Relaxed surfaces of N5Ti4Li2 (P-3m1)

Miller indices refer to the conventional cell with roughly a = 3.0 Å, c = 14.2 Å. A slab's termination, or an adsorbate's site, needn't be the most stable one. Unless it was free, the lattice is the bulk crystal's, which may come from another functional.

A (0001) slab (2 Li, 5 N and 4 Ti atoms), relaxed in r2SCAN:
11
Lattice="2.9901 0 0 -1.495 2.5895 0 0 0 26.4453" pbc="T T F"
Li 0 1.726 7.444
N 1.495 0.863 8.412
Ti 0 0 9.524
N 0 1.726 10.777
Ti 1.495 0.863 12.005
N 0 0 13.223
Ti 0 1.726 14.44
N 1.495 0.863 15.668
Ti 0 0 16.921
N 0 1.726 18.033
Li 1.495 0.863 19.001

A (01-19) slab (16 Li, 40 N and 32 Ti atoms), relaxed in r2SCAN:
88
Lattice="2.9901 0 0 -1.495 27.7833 0 0 0 29.7212" pbc="T T F"
Li 0 4.185 7.413
N 1.495 2.99 7.897
Ti 0 1.796 8.542
Li 1.495 6.577 8.786
N 1.495 0.374 8.974
N 0 5.31 9.126
Ti 1.495 4.059 9.663
Ti 1.495 26.896 9.708
Li 0 8.8 10.122
N 0 25.489 10.099
N 0 2.626 10.323
N 1.495 7.557 10.503
Ti 1.495 24.212 10.813
Ti 1.495 1.269 10.984
Ti 0 6.256 11.047
N 0 22.858 11.209
Li 1.495 11.027 11.469
N 1.495 27.678 11.525
N 1.495 4.848 11.635
N 0 9.792 11.855
Ti 1.495 21.419 11.874
N 0 20.178 12.061
Ti 0 26.319 12.136
Li 1.495 18.881 12.221
Ti 0 3.476 12.254
Ti 1.495 8.455 12.351
N 1.495 24.92 12.67
Li 0 13.299 12.848
N 1.495 2.115 12.891
N 0 7.076 12.978
N 1.495 12.022 13.197
Ti 0 23.564 13.303
Ti 0 0.721 13.455
Ti 1.495 5.698 13.588
Ti 0 10.706 13.677
N 1.495 22.183 13.657
Li 0 20.87 14.041
N 0 27.138 14.081
N 0 4.322 14.191
Li 1.495 15.589 14.2
N 1.495 9.301 14.323
N 0 14.265 14.588
Ti 1.495 25.723 14.651
Ti 1.495 2.959 14.814
Ti 0 7.901 14.907
Ti 1.495 12.921 15.07
N 0 24.379 15.133
N 0 1.56 15.398
N 1.495 6.539 15.53
Li 1.495 23.055 15.521
N 0 11.505 15.641
Li 0 17.774 15.68
Ti 1.495 0.155 16.045
Ti 0 5.162 16.134
N 1.495 16.461 16.064
Ti 1.495 10.139 16.267
Ti 0 15.08 16.418
N 1.495 26.622 16.525
N 1.495 3.784 16.743
N 0 8.745 16.83
Li 0 25.345 16.874
N 1.495 13.724 17.051
Ti 0 2.405 17.37
Ti 1.495 7.385 17.467
Li 1.495 19.763 17.5
Ti 0 12.325 17.585
N 0 18.466 17.661
Ti 1.495 17.225 17.847
N 1.495 1.069 17.866
N 0 6.013 18.086
N 1.495 10.966 18.196
Li 1.495 27.617 18.252
N 0 15.786 18.512
Ti 1.495 4.604 18.674
Ti 0 9.591 18.738
Ti 1.495 14.432 18.908
N 0 3.303 19.218
N 1.495 8.235 19.399
Li 1.495 2.06 19.599
N 0 13.155 19.623
Ti 1.495 11.748 20.013
Ti 0 6.801 20.058
N 1.495 5.551 20.595
N 0 10.487 20.747
Li 0 4.283 20.936
Ti 1.495 9.064 21.18
N 0 7.87 21.824
Li 1.495 6.676 22.308

A (01-18) slab (14 Li, 35 N and 28 Ti atoms), relaxed in r2SCAN:
77
Lattice="2.9901 0 0 0 25.65 0 0 0 28.2578" pbc="T T F"
Li 0 4.412 7.362
N 1.495 3.182 7.761
Ti 0 1.971 8.346
N 1.495 0.515 8.718
Li 1.495 6.717 8.84
N 0 5.451 9.129
Ti 0 24.869 9.384
Ti 1.495 4.142 9.616
N 1.495 23.446 9.704
N 0 2.694 10.171
Li 0 8.879 10.297
Ti 0 22.133 10.349
N 1.495 7.617 10.621
N 1.495 20.759 10.672
Ti 1.495 1.321 10.77
Ti 0 6.267 11.054
N 0 25.559 11.235
Ti 0 19.286 11.258
N 1.495 18.038 11.376
Li 0 16.733 11.468
N 1.495 4.861 11.606
Li 1.495 11.074 11.796
Ti 1.495 24.171 11.782
Ti 0 3.448 12.141
N 0 9.776 12.079
N 0 22.739 12.237
Ti 1.495 8.446 12.494
N 1.495 2.046 12.717
Ti 1.495 21.351 12.808
N 0 6.998 13.061
N 0 19.955 13.079
Ti 0 0.617 13.213
Li 0 13.287 13.265
Li 1.495 18.617 13.395
Ti 1.495 5.569 13.587
N 1.495 11.949 13.59
N 1.495 24.88 13.769
Ti 0 10.569 14.002
N 0 4.183 14.129
Ti 0 23.446 14.256
N 1.495 9.135 14.489
Ti 1.495 2.796 14.671
N 1.495 22.066 14.667
Li 1.495 15.398 14.863
Ti 0 7.748 15.045
Li 0 20.728 14.993
N 0 1.367 15.196
N 0 14.06 15.178
Ti 1.495 12.665 15.45
N 1.495 6.319 15.54
Ti 1.495 25.569 15.764
N 0 11.276 16.021
Ti 0 4.918 16.117
N 0 24.239 16.179
Ti 1.495 9.845 16.476
Li 1.495 22.941 16.461
N 1.495 3.504 16.652
Li 0 17.282 16.79
N 1.495 15.977 16.882
N 0 8.457 17.022
Ti 0 14.729 17
Ti 0 2.098 17.204
Ti 1.495 7.045 17.488
N 1.495 0.749 17.637
N 1.495 13.256 17.586
Ti 0 11.882 17.909
Li 0 25.136 17.96
N 0 5.672 18.087
Ti 1.495 4.223 18.641
N 1.495 10.569 18.554
Ti 0 9.146 18.873
N 0 2.915 19.129
Li 1.495 1.648 19.418
N 1.495 7.85 19.54
Ti 0 6.394 19.912
N 1.495 5.184 20.496
Li 0 3.953 20.896
